Relaxed structures: Pm-3n Nb3Au(110) on Pbam Bi2Al4O9(001)

3 cells of Nb3Au(110) on 2 of Bi2Al4O9(001), with [1-10] along [100]; the film is strained by +4.6% and +3.8% in the plane and −4.5% along its normal. The learned potential PET-MAD placed the film on the substrate, for up to three pairs of terminations. DFT then relaxed up to 6 Å on each side of the interface, with the rest of the substrate held and the rest of the film rigid, and the same atoms of each slab alone.

The interface (64 Al, 24 Au, 32 Bi, 72 Nb and 144 O atoms), relaxed in r2SCAN+rVV10:
336
Lattice="7.6954 0 0 0 16.2032 0 0 0 50.4" pbc="T T F"
O 4.895 3.66 7.005
O 6.647 7.711 7.005
O 4.895 11.762 7.005
O 6.647 15.813 7.005
Bi 4.872 1.595 7.127
Bi 6.675 5.645 7.131
Bi 4.872 9.696 7.127
Bi 6.675 13.747 7.131
O 6.567 1.714 8.428
O 3.259 2.251 8.394
O 4.977 5.763 8.428
O 0.592 6.307 8.394
O 6.567 9.815 8.428
O 3.259 10.352 8.394
O 4.977 13.864 8.428
O 0.592 14.409 8.394
Al 7.449 0.026 8.569
Al 4.092 4.074 8.568
Al 7.449 8.127 8.569
Al 4.092 12.175 8.568
O 1 0.72 9.7
O 2.845 4.769 9.698
O 1 8.822 9.7
O 2.845 12.871 9.698
Al 2.677 1.298 9.788
Al 1.171 5.353 9.788
Al 2.677 9.399 9.788
Al 1.171 13.455 9.788
Al 6.632 2.748 9.895
Al 4.911 6.797 9.896
Al 6.632 10.85 9.895
Al 4.911 14.899 9.896
O 5.025 3.432 9.964
O 0.109 4.003 10.032
O 6.516 7.486 9.964
O 3.732 8.045 10.038
O 5.025 11.534 9.964
O 0.109 12.104 10.032
O 6.516 15.587 9.964
O 3.732 16.147 10.038
Al 0.004 0.007 11.225
O 2.818 2.42 11.191
Al 3.842 4.057 11.225
O 1.028 6.472 11.192
Al 0.004 8.109 11.225
O 2.818 10.522 11.191
Al 3.842 12.159 11.225
O 1.028 14.574 11.192
O 6.767 1.679 11.304
O 4.777 5.726 11.304
O 6.767 9.78 11.304
O 4.777 13.828 11.304
O 1.102 0.554 12.68
Bi 5.132 1.337 12.68
Bi 1.285 2.713 12.68
O 4.949 3.496 12.68
O 2.746 4.605 12.68
Bi 6.411 5.388 12.68
Bi 2.563 6.764 12.68
O 6.594 7.547 12.68
O 1.102 8.656 12.68
Bi 5.132 9.439 12.68
Bi 1.285 10.815 12.68
O 4.949 11.598 12.68
O 2.746 12.707 12.68
Bi 6.411 13.49 12.68
Bi 2.563 14.866 12.68
O 6.594 15.649 12.68
O 6.722 1.67 14.1
O 2.874 2.381 14.1
O 4.821 5.721 14.1
O 0.974 6.432 14.1
O 6.722 9.771 14.1
O 2.874 10.482 14.1
O 4.821 13.822 14.1
O 0.974 14.533 14.1
Al 0 0 14.157
Al 3.848 4.051 14.157
Al 0 8.102 14.157
Al 3.848 12.152 14.157
O 3.848 0 15.518
O 1.058 0.706 15.518
Al 2.703 1.313 15.518
Al 6.551 2.737 15.518
O 4.905 3.345 15.518
O 0 4.051 15.518
O 2.79 4.757 15.518
Al 1.145 5.364 15.518
Al 4.992 6.788 15.518
O 6.638 7.396 15.518
O 3.848 8.102 15.518
O 1.058 8.807 15.518
Al 2.703 9.415 15.518
Al 6.551 10.839 15.518
O 4.905 11.447 15.518
O 0 12.152 15.518
O 2.79 12.858 15.518
Al 1.145 13.466 15.518
Al 4.992 14.89 15.518
O 6.638 15.497 15.518
Al 0 0 16.879
O 6.722 1.67 16.935
O 2.874 2.381 16.935
Al 3.848 4.051 16.879
O 4.821 5.721 16.935
O 0.974 6.432 16.935
Al 0 8.102 16.879
O 6.722 9.771 16.935
O 2.874 10.482 16.935
Al 3.848 12.152 16.879
O 4.821 13.822 16.935
O 0.974 14.533 16.935
O 1.102 0.554 18.356
Bi 5.132 1.337 18.356
Bi 1.285 2.713 18.356
O 4.949 3.496 18.356
O 2.746 4.605 18.356
Bi 6.411 5.388 18.356
Bi 2.563 6.764 18.356
O 6.594 7.547 18.356
O 1.102 8.656 18.356
Bi 5.132 9.439 18.356
Bi 1.285 10.815 18.356
O 4.949 11.598 18.356
O 2.746 12.707 18.356
Bi 6.411 13.49 18.356
Bi 2.563 14.866 18.356
O 6.594 15.649 18.356
Al 0 0 19.833
O 6.722 1.67 19.777
O 2.874 2.381 19.777
Al 3.848 4.051 19.833
O 4.821 5.721 19.777
O 0.974 6.432 19.777
Al 0 8.102 19.833
O 6.722 9.771 19.777
O 2.874 10.482 19.777
Al 3.848 12.152 19.833
O 4.821 13.822 19.777
O 0.974 14.533 19.777
O 3.848 0 21.194
O 1.058 0.706 21.194
Al 2.703 1.313 21.194
Al 6.551 2.737 21.194
O 4.905 3.345 21.194
O 0 4.051 21.194
O 2.79 4.757 21.194
Al 1.145 5.364 21.194
Al 4.992 6.788 21.194
O 6.638 7.396 21.194
O 3.848 8.102 21.194
O 1.058 8.807 21.194
Al 2.703 9.415 21.194
Al 6.551 10.839 21.194
O 4.905 11.447 21.194
O 0 12.152 21.194
O 2.79 12.858 21.194
Al 1.145 13.466 21.194
Al 4.992 14.89 21.194
O 6.638 15.497 21.194
Al 0 0 22.555
O 6.722 1.67 22.612
O 2.874 2.381 22.612
Al 3.848 4.051 22.555
O 4.821 5.721 22.612
O 0.974 6.432 22.612
Al 0 8.102 22.555
O 6.722 9.771 22.612
O 2.874 10.482 22.612
Al 3.848 12.152 22.555
O 4.821 13.822 22.612
O 0.974 14.533 22.612
Bi 5.105 1.314 24.002
Bi 1.244 2.715 23.997
O 4.959 3.484 23.955
O 2.724 4.629 24.003
Bi 6.426 5.394 24.007
Bi 2.602 6.808 23.977
O 6.625 7.564 24.04
O 4.948 11.591 24.015
O 2.745 12.701 24.048
Bi 6.42 13.48 24.021
O 6.595 15.625 24.046
O 1.089 0.542 24.072
O 1.124 8.675 24.061
Bi 5.185 9.442 24.091
Bi 1.315 10.824 24.105
Bi 2.535 14.876 24.107
O 2.835 2.365 25.387
Al 3.844 4.056 25.371
O 4.818 5.745 25.386
O 1.052 6.481 25.426
O 6.688 1.579 25.452
Al 0.045 8.118 25.512
Al 3.862 12.173 25.457
O 4.868 13.832 25.462
Al 7.664 16.199 25.535
O 6.771 9.764 25.564
O 2.857 10.48 25.607
O 0.969 14.57 25.594
O 0.119 3.934 26.352
O 4.959 3.376 26.578
O 3.781 16.088 26.631
Al 6.569 2.787 26.725
Al 1.225 5.236 26.686
Al 2.722 1.275 26.798
O 2.873 4.696 26.828
O 6.626 7.397 26.821
O 3.877 8.014 26.842
O 4.965 11.556 26.751
O 0.097 12.115 26.763
Al 5.009 6.692 26.88
Al 6.564 10.91 26.943
O 2.816 12.905 26.851
Al 4.996 14.86 26.926
O 1.028 0.715 26.996
Al 1.153 13.466 27.026
O 6.619 15.55 26.988
O 1.126 8.724 27.088
Al 2.853 9.397 27.065
Al 3.965 3.838 27.988
Al 0.114 7.575 28.105
Al 3.922 12.259 28.065
O 3.079 2.278 28.178
O 5.083 5.47 28.228
O 0.957 6.08 28.157
Al 0.152 15.938 28.21
O 6.213 2.216 28.366
O 5.116 13.733 28.371
O 3.478 10.5 28.548
O 6.357 10.175 28.601
O 1.01 14.429 28.572
Bi 1.034 10.54 29.516
O 3.169 13.025 29.579
Bi 0.496 4.037 29.723
O 6.929 7.285 29.691
O 7.345 0.432 29.801
Bi 3.155 0.513 29.842
Bi 2.996 7.014 29.768
O 4.242 3.798 29.859
Nb 5.128 10.516 30.085
Nb 5.803 2.42 30.171
Nb 5.588 5.406 30.192
Nb 5.103 13.36 30.385
Nb 1.983 14.039 30.648
Nb 5.466 8.066 30.866
Nb 5.727 16.037 30.918
Nb 0.734 1.39 31.321
Nb 0.541 6.653 31.289
Nb 2.748 4.055 31.374
Nb 2.38 9.176 31.643
Nb 0.536 12.074 31.684
Au 7.265 9.482 32.321
Au 3.457 11.862 32.257
Au 3.594 1.482 32.383
Au 7.297 3.978 32.419
Au 7.264 14.542 32.391
Au 3.542 6.555 32.478
Nb 4.086 14.71 32.94
Nb 6.432 1.195 33.114
Nb 6.405 6.76 33.138
Nb 4.537 4.007 33.194
Nb 4.409 9.36 33.205
Nb 6.175 12.037 33.168
Nb 1.52 16.096 33.873
Nb 1.518 8.022 33.989
Nb 1.669 13.403 33.98
Nb 1.551 2.587 34.08
Nb 1.546 5.288 34.091
Nb 1.494 10.711 34.137
Nb 4.455 1.194 34.982
Nb 6.273 3.92 35.022
Nb 6.309 9.354 35
Nb 4.411 12.089 34.97
Nb 6.242 14.779 34.973
Nb 4.487 6.681 35.063
Au 7.301 1.254 35.843
Au 3.46 3.957 35.837
Au 7.301 6.655 35.843
Au 3.46 9.358 35.837
Au 7.301 12.056 35.843
Au 3.46 14.759 35.837
Nb 2.468 1.26 36.682
Nb 0.604 3.951 36.678
Nb 2.468 6.661 36.682
Nb 0.604 9.353 36.678
Nb 2.468 12.062 36.682
Nb 0.604 14.754 36.678
Nb 5.38 2.612 37.6
Nb 5.376 5.312 37.601
Nb 5.38 8.013 37.6
Nb 5.376 10.713 37.601
Nb 5.38 13.414 37.6
Nb 5.376 16.114 37.601
Nb 0.597 1.256 38.514
Nb 2.468 3.955 38.518
Nb 0.597 6.657 38.514
Nb 2.468 9.356 38.518
Nb 0.597 12.059 38.514
Nb 2.468 14.757 38.518
Au 3.47 1.255 39.362
Au 7.293 3.955 39.353
Au 3.47 6.656 39.362
Au 7.293 9.356 39.353
Au 3.47 12.057 39.362
Au 7.293 14.758 39.353
Nb 6.264 1.258 40.266
Nb 4.504 3.957 40.263
Nb 6.264 6.659 40.266
Nb 4.504 9.358 40.263
Nb 6.264 12.06 40.266
Nb 4.504 14.759 40.263
Nb 1.527 2.608 41.067
Nb 1.532 5.311 41.07
Nb 1.527 8.009 41.067
Nb 1.532 10.713 41.07
Nb 1.527 13.411 41.067
Nb 1.532 16.114 41.07
Nb 6.403 3.951 42.048
Nb 6.403 9.352 42.048
Nb 6.403 14.754 42.048
Nb 4.362 1.255 42.05
Nb 4.362 6.656 42.05
Nb 4.362 12.057 42.05
Au 7.245 1.242 42.844
Au 3.517 3.947 42.837
Au 7.245 6.643 42.844
Au 3.517 9.348 42.837
Au 7.245 12.044 42.844
Au 3.517 14.749 42.837
Nb 2.305 1.24 43.468
Nb 0.762 3.935 43.47
Nb 2.305 6.641 43.468
Nb 0.762 9.336 43.47
Nb 2.305 12.042 43.468
Nb 0.762 14.737 43.47

The strained slab of Pm-3n Nb3Au(110) alone (24 Au and 72 Nb atoms), relaxed in r2SCAN+rVV10:
96
Lattice="7.6954 0 0 0 16.2032 0 0 0 25.92" pbc="T T F"
Nb 5.39 5.29 6.639
Nb 5.379 13.39 6.639
Nb 5.353 2.688 6.768
Nb 5.413 7.954 6.82
Nb 5.414 10.786 6.768
Nb 5.354 16.053 6.82
Nb 0.576 1.238 7.368
Nb 2.485 3.973 7.365
Nb 0.587 6.66 7.361
Nb 2.499 9.341 7.366
Nb 0.589 12.073 7.365
Nb 2.487 14.765 7.36
Au 3.324 1.269 8.002
Au 7.435 3.969 7.978
Au 3.341 6.629 7.983
Au 7.446 9.37 8.002
Au 3.333 12.072 7.979
Au 7.429 14.729 7.98
Nb 6.336 1.256 8.953
Nb 4.414 3.958 8.956
Nb 6.354 6.647 8.956
Nb 4.434 9.358 8.954
Nb 6.355 12.06 8.955
Nb 4.415 14.75 8.956
Nb 1.531 2.6 9.886
Nb 1.539 5.305 9.886
Nb 1.541 8.013 9.877
Nb 1.539 10.701 9.886
Nb 1.529 13.406 9.887
Nb 1.531 16.113 9.876
Nb 4.393 1.26 10.777
Nb 6.383 3.952 10.78
Nb 4.387 6.662 10.779
Nb 6.375 9.358 10.78
Nb 4.385 12.054 10.779
Nb 6.382 14.76 10.779
Au 7.305 1.253 11.669
Au 3.463 3.956 11.663
Au 7.305 6.655 11.669
Au 3.463 9.357 11.663
Au 7.305 12.056 11.669
Au 3.463 14.758 11.663
Nb 2.472 1.259 12.508
Nb 0.608 3.951 12.504
Nb 2.472 6.66 12.508
Nb 0.608 9.352 12.504
Nb 2.472 12.061 12.508
Nb 0.608 14.753 12.504
Nb 5.383 2.611 13.426
Nb 5.379 5.312 13.427
Nb 5.383 8.012 13.426
Nb 5.379 10.713 13.427
Nb 5.383 13.414 13.426
Nb 5.379 16.114 13.427
Nb 0.6 1.256 14.34
Nb 2.471 3.954 14.344
Nb 0.6 6.657 14.34
Nb 2.471 9.355 14.344
Nb 0.6 12.058 14.34
Nb 2.471 14.756 14.344
Au 3.473 1.254 15.189
Au 7.296 3.955 15.179
Au 3.473 6.655 15.189
Au 7.296 9.356 15.179
Au 3.473 12.056 15.189
Au 7.296 14.757 15.179
Nb 6.267 1.257 16.092
Nb 4.507 3.956 16.089
Nb 6.267 6.658 16.092
Nb 4.507 9.357 16.089
Nb 6.267 12.059 16.092
Nb 4.507 14.758 16.089
Nb 1.53 2.608 16.893
Nb 1.535 5.311 16.896
Nb 1.53 8.009 16.893
Nb 1.535 10.712 16.896
Nb 1.53 13.41 16.893
Nb 1.535 16.113 16.896
Nb 4.365 1.254 17.876
Nb 6.406 3.951 17.874
Nb 4.365 6.656 17.876
Nb 6.406 9.352 17.874
Nb 4.365 12.057 17.876
Nb 6.406 14.753 17.874
Au 7.248 1.241 18.67
Au 3.521 3.947 18.663
Au 7.248 6.642 18.67
Au 3.521 9.348 18.663
Au 7.248 12.043 18.67
Au 3.521 14.749 18.663
Nb 2.308 1.239 19.294
Nb 0.765 3.934 19.297
Nb 2.308 6.64 19.294
Nb 0.765 9.335 19.297
Nb 2.308 12.041 19.294
Nb 0.765 14.737 19.297

The interface (64 Al, 24 Au, 32 Bi, 72 Nb and 144 O atoms), relaxed in r2SCAN+rVV10:
336
Lattice="7.6954 0 0 0 16.2032 0 0 0 50.4" pbc="T T F"
O 4.895 3.66 6.771
O 6.647 7.711 6.771
O 4.895 11.762 6.771
O 6.647 15.813 6.771
Bi 4.872 1.595 6.892
Bi 6.675 5.645 6.896
Bi 4.872 9.696 6.892
Bi 6.675 13.747 6.896
O 6.567 1.714 8.193
O 3.259 2.251 8.16
O 4.977 5.763 8.193
O 0.592 6.307 8.16
O 6.567 9.815 8.193
O 3.259 10.352 8.16
O 4.977 13.864 8.193
O 0.592 14.409 8.16
Al 7.449 0.026 8.334
Al 4.092 4.074 8.333
Al 7.449 8.127 8.334
Al 4.092 12.175 8.333
O 1 0.72 9.465
O 2.845 4.769 9.464
O 1 8.822 9.465
O 2.845 12.871 9.464
Al 2.677 1.298 9.554
Al 1.171 5.353 9.553
Al 2.677 9.399 9.554
Al 1.171 13.455 9.553
Al 6.632 2.748 9.66
O 5.025 3.432 9.729
Al 4.911 6.797 9.661
O 6.516 7.486 9.73
Al 6.632 10.85 9.66
O 5.025 11.534 9.729
Al 4.911 14.899 9.661
O 6.516 15.587 9.73
O 0.109 4.003 9.798
O 3.732 8.045 9.803
O 0.109 12.104 9.798
O 3.732 16.147 9.803
Al 0.004 0.007 10.991
O 2.818 2.42 10.957
Al 3.842 4.057 10.99
O 1.028 6.472 10.957
Al 0.004 8.109 10.991
O 2.818 10.522 10.957
Al 3.842 12.159 10.99
O 1.028 14.574 10.957
O 6.767 1.679 11.07
O 4.777 5.726 11.069
O 6.767 9.78 11.07
O 4.777 13.828 11.069
O 1.102 0.554 12.445
Bi 5.132 1.337 12.445
Bi 1.285 2.713 12.445
O 4.949 3.496 12.445
O 2.746 4.605 12.445
Bi 6.411 5.388 12.445
Bi 2.563 6.764 12.445
O 6.594 7.547 12.445
O 1.102 8.656 12.445
Bi 5.132 9.439 12.445
Bi 1.285 10.815 12.445
O 4.949 11.598 12.445
O 2.746 12.707 12.445
Bi 6.411 13.49 12.445
Bi 2.563 14.866 12.445
O 6.594 15.649 12.445
Al 0 0 13.922
O 6.722 1.67 13.866
O 2.874 2.381 13.866
Al 3.848 4.051 13.922
O 4.821 5.721 13.866
O 0.974 6.432 13.866
Al 0 8.102 13.922
O 6.722 9.771 13.866
O 2.874 10.482 13.866
Al 3.848 12.152 13.922
O 4.821 13.822 13.866
O 0.974 14.533 13.866
O 3.848 0 15.283
O 1.058 0.706 15.283
Al 2.703 1.313 15.283
Al 6.551 2.737 15.283
O 4.905 3.345 15.283
O 0 4.051 15.283
O 2.79 4.757 15.283
Al 1.145 5.364 15.283
Al 4.992 6.788 15.283
O 6.638 7.396 15.283
O 3.848 8.102 15.283
O 1.058 8.807 15.283
Al 2.703 9.415 15.283
Al 6.551 10.839 15.283
O 4.905 11.447 15.283
O 0 12.152 15.283
O 2.79 12.858 15.283
Al 1.145 13.466 15.283
Al 4.992 14.89 15.283
O 6.638 15.497 15.283
Al 0 0 16.644
Al 3.848 4.051 16.644
Al 0 8.102 16.644
Al 3.848 12.152 16.644
O 6.722 1.67 16.701
O 2.874 2.381 16.701
O 4.821 5.721 16.701
O 0.974 6.432 16.701
O 6.722 9.771 16.701
O 2.874 10.482 16.701
O 4.821 13.822 16.701
O 0.974 14.533 16.701
O 1.102 0.554 18.121
Bi 5.132 1.337 18.121
Bi 1.285 2.713 18.121
O 4.949 3.496 18.121
O 2.746 4.605 18.121
Bi 6.411 5.388 18.121
Bi 2.563 6.764 18.121
O 6.594 7.547 18.121
O 1.102 8.656 18.121
Bi 5.132 9.439 18.121
Bi 1.285 10.815 18.121
O 4.949 11.598 18.121
O 2.746 12.707 18.121
Bi 6.411 13.49 18.121
Bi 2.563 14.866 18.121
O 6.594 15.649 18.121
O 6.722 1.67 19.542
O 2.874 2.381 19.542
O 4.821 5.721 19.542
O 0.974 6.432 19.542
O 6.722 9.771 19.542
O 2.874 10.482 19.542
O 4.821 13.822 19.542
O 0.974 14.533 19.542
Al 0 0 19.599
Al 3.848 4.051 19.599
Al 0 8.102 19.599
Al 3.848 12.152 19.599
O 3.848 0 20.96
O 1.058 0.706 20.96
Al 2.703 1.313 20.96
Al 6.551 2.737 20.96
O 4.905 3.345 20.96
O 0 4.051 20.96
O 2.79 4.757 20.96
Al 1.145 5.364 20.96
Al 4.992 6.788 20.96
O 6.638 7.396 20.96
O 3.848 8.102 20.96
O 1.058 8.807 20.96
Al 2.703 9.415 20.96
Al 6.551 10.839 20.96
O 4.905 11.447 20.96
O 0 12.152 20.96
O 2.79 12.858 20.96
Al 1.145 13.466 20.96
Al 4.992 14.89 20.96
O 6.638 15.497 20.96
Al 0 0 22.321
Al 3.848 4.051 22.321
Al 0 8.102 22.321
Al 3.848 12.152 22.321
O 6.722 1.67 22.377
O 2.874 2.381 22.377
O 4.821 5.721 22.377
O 0.974 6.432 22.377
O 6.722 9.771 22.377
O 2.874 10.482 22.377
O 4.821 13.822 22.377
O 0.974 14.533 22.377
O 1.119 0.579 23.743
Bi 5.091 1.306 23.745
Bi 5.104 9.392 23.735
Bi 1.262 2.741 23.78
O 4.962 3.469 23.759
O 2.759 4.627 23.808
Bi 6.443 5.323 23.779
Bi 2.587 6.769 23.8
O 6.562 7.534 23.805
O 1.084 8.673 23.839
Bi 1.295 10.823 23.828
O 2.745 12.706 23.834
Bi 6.426 13.494 23.813
Bi 2.58 14.915 23.77
O 6.587 15.638 23.779
O 4.929 11.57 23.872
O 6.688 1.657 25.13
Al 0.015 0.064 25.195
O 2.876 2.425 25.165
Al 3.874 4.005 25.229
O 0.945 6.456 25.209
O 6.643 9.744 25.226
O 0.992 14.633 25.163
O 4.947 5.532 25.293
Al 7.615 8.082 25.256
Al 3.8 12.17 25.293
O 4.885 13.787 25.327
O 2.859 10.464 25.375
O 3.745 7.716 26.068
O 3.89 0.064 26.163
O 7.65 4.021 26.175
O 7.653 12.287 26.18
O 1.134 0.829 26.497
Al 6.541 2.715 26.549
Al 1.106 5.276 26.535
Al 2.754 9.059 26.497
Al 6.539 10.989 26.468
Al 2.799 1.339 26.563
O 4.872 3.257 26.639
O 2.752 4.663 26.625
Al 1.062 13.627 26.6
Al 5.051 15.072 26.602
O 6.691 15.63 26.599
Al 4.925 6.558 26.74
O 6.502 7.393 26.727
O 1.034 8.706 26.68
O 2.728 12.979 26.665
O 4.881 11.586 26.811
Al 0.119 0.259 27.843
Al 3.752 3.913 27.907
Al 0.103 7.737 27.883
O 6.525 9.942 27.935
Al 3.985 12.745 27.898
O 6.803 1.731 27.983
O 0.853 6.161 28.041
O 0.877 14.785 27.981
O 2.998 2.206 28.132
O 3.391 9.237 28.179
O 4.771 14.304 28.202
O 4.73 5.48 28.283
Nb 5.009 10.162 28.959
O 3.252 11.456 28.971
Bi 0.411 12.097 29.195
Bi 0.117 4.165 29.375
O 0.465 8.543 29.436
O 0.979 0.777 29.591
Nb 2 9.761 29.579
O 3.311 3.924 29.847
Bi 2.201 14.765 29.798
Au 5.673 1.767 29.907
Nb 2.604 2.014 30.147
Nb 5.131 4.887 30.347
Au 5.716 12.366 30.294
Au 5.319 7.923 30.352
Nb 5.024 15.075 30.505
Bi 2.476 6.778 30.564
Nb 2.915 12.188 30.884
Nb 0.022 0.264 31.365
Nb 7.693 8.421 31.469
Nb 0.1 13.895 31.742
Nb 7.551 2.846 31.929
Nb 7.579 5.74 31.885
Nb 0.128 11.002 31.937
Nb 2.952 4.139 32.102
Nb 2.94 9.72 32.178
Nb 4.629 1.549 32.291
Nb 3.07 15.135 32.522
Nb 4.656 6.766 32.635
Nb 4.76 12.529 32.681
Au 1.925 1.508 33.244
Au 5.608 4.195 33.337
Au 5.813 15.198 33.306
Au 1.895 7.105 33.391
Au 5.755 9.639 33.352
Au 2.002 12.454 33.479
Nb 6.705 1.582 34.141
Nb 0.997 4.279 34.116
Nb 6.727 6.926 34.199
Nb 1.048 9.708 34.164
Nb 6.765 12.463 34.211
Nb 0.983 15.109 34.195
Nb 3.872 0.282 35.097
Nb 3.757 2.911 35.058
Nb 3.822 5.639 35.097
Nb 3.842 8.342 35.136
Nb 3.868 11.023 35.142
Nb 3.911 13.806 35.167
Nb 0.941 1.602 36.037
Nb 6.765 4.305 36.033
Nb 0.941 7.003 36.037
Nb 6.765 9.706 36.033
Nb 0.941 12.404 36.037
Nb 6.765 15.107 36.033
Au 5.78 1.604 36.872
Au 1.926 4.302 36.878
Au 5.78 7.005 36.872
Au 1.926 9.703 36.878
Au 5.78 12.406 36.872
Au 1.926 15.104 36.878
Nb 2.924 1.599 37.713
Nb 4.788 4.308 37.717
Nb 2.924 7 37.713
Nb 4.788 9.709 37.717
Nb 2.924 12.401 37.713
Nb 4.788 15.11 37.717
Nb 0.004 0.259 38.635
Nb 0 2.959 38.636
Nb 0.004 5.66 38.635
Nb 0 8.36 38.636
Nb 0.004 11.061 38.635
Nb 0 13.762 38.636
Nb 4.82 1.603 39.64
Nb 2.916 4.306 39.605
Nb 4.82 7.004 39.64
Nb 2.916 9.707 39.605
Nb 4.82 12.405 39.64
Nb 2.916 15.108 39.605
Au 1.901 1.603 40.336
Au 5.777 4.302 40.312
Au 1.901 7.004 40.336
Au 5.777 9.703 40.312
Au 1.901 12.405 40.336
Au 5.777 15.104 40.312
Nb 0.822 4.304 41.241
Nb 0.822 9.705 41.241
Nb 0.822 15.106 41.241
Nb 6.812 1.605 41.452
Nb 6.812 7.006 41.452
Nb 6.812 12.408 41.452
Nb 3.864 0.258 42.055
Nb 3.864 2.961 42.054
Nb 3.864 5.659 42.055
Nb 3.864 8.362 42.054
Nb 3.864 11.06 42.055
Nb 3.864 13.763 42.054
Nb 6.617 4.323 42.895
Nb 6.617 9.724 42.895
Nb 6.617 15.125 42.895
Nb 1.09 1.593 42.99
Nb 1.09 6.995 42.99
Nb 1.09 12.396 42.99
Au 1.85 4.287 43.679
Au 1.85 9.688 43.679
Au 1.85 15.089 43.679

The strained slab of Pm-3n Nb3Au(110) alone (24 Au and 72 Nb atoms), relaxed in r2SCAN+rVV10:
96
Lattice="7.6954 0 0 0 16.2032 0 0 0 26.88" pbc="T T F"
Au 5.625 1.495 6.611
Au 5.635 6.89 6.614
Au 5.624 12.295 6.613
Nb 4.963 4.193 7.284
Nb 4.967 9.592 7.284
Nb 4.966 14.999 7.285
Nb 2.58 1.469 7.386
Nb 2.579 6.865 7.386
Nb 2.581 12.267 7.386
Nb 7.625 0.108 8.224
Nb 7.633 2.817 8.224
Nb 7.629 5.505 8.223
Nb 7.632 8.218 8.228
Nb 7.629 10.91 8.219
Nb 7.632 13.615 8.225
Nb 2.87 4.157 8.823
Nb 2.872 9.559 8.821
Nb 2.871 14.959 8.823
Nb 4.548 1.448 9.02
Nb 4.546 6.852 9.018
Nb 4.547 12.249 9.02
Au 5.604 4.149 9.943
Au 5.605 9.551 9.944
Au 5.604 14.949 9.943
Au 1.859 1.456 9.993
Au 1.86 6.857 9.994
Au 1.859 12.258 9.994
Nb 6.682 1.45 10.698
Nb 0.816 4.156 10.665
Nb 6.682 6.853 10.697
Nb 0.815 9.557 10.665
Nb 6.681 12.253 10.698
Nb 0.815 14.957 10.664
Nb 3.758 0.116 11.692
Nb 3.753 2.8 11.695
Nb 3.758 5.517 11.694
Nb 3.754 8.201 11.694
Nb 3.758 10.918 11.694
Nb 3.753 13.602 11.694
Nb 0.833 1.459 12.598
Nb 6.657 4.162 12.594
Nb 0.833 6.86 12.598
Nb 6.657 9.563 12.594
Nb 0.833 12.261 12.598
Nb 6.657 14.964 12.594
Au 5.673 1.461 13.434
Au 1.819 4.159 13.44
Au 5.673 6.862 13.434
Au 1.819 9.56 13.44
Au 5.673 12.263 13.434
Au 1.819 14.962 13.44
Nb 2.817 1.456 14.274
Nb 4.681 4.165 14.278
Nb 2.817 6.857 14.274
Nb 4.681 9.566 14.278
Nb 2.817 12.258 14.274
Nb 4.681 14.967 14.278
Nb 7.592 0.116 15.197
Nb 7.588 2.817 15.198
Nb 7.592 5.517 15.197
Nb 7.588 8.218 15.198
Nb 7.592 10.918 15.197
Nb 7.588 13.619 15.198
Nb 4.713 1.46 16.202
Nb 2.808 4.163 16.167
Nb 4.713 6.861 16.202
Nb 2.808 9.564 16.167
Nb 4.713 12.262 16.202
Nb 2.808 14.965 16.167
Au 1.794 1.46 16.898
Au 5.669 4.159 16.874
Au 1.794 6.861 16.898
Au 5.669 9.56 16.874
Au 1.794 12.262 16.898
Au 5.669 14.961 16.874
Nb 0.715 4.161 17.802
Nb 0.715 9.562 17.802
Nb 0.715 14.963 17.802
Nb 6.705 1.462 18.014
Nb 6.705 6.864 18.014
Nb 6.705 12.265 18.014
Nb 3.756 0.115 18.617
Nb 3.757 2.818 18.616
Nb 3.756 5.516 18.617
Nb 3.757 8.219 18.616
Nb 3.756 10.917 18.617
Nb 3.757 13.62 18.616
Nb 6.51 4.18 19.457
Nb 6.51 9.581 19.457
Nb 6.51 14.982 19.457
Nb 0.983 1.451 19.551
Nb 0.983 6.852 19.551
Nb 0.983 12.253 19.551
Au 1.742 4.144 20.24
Au 1.742 9.545 20.24
Au 1.742 14.946 20.24
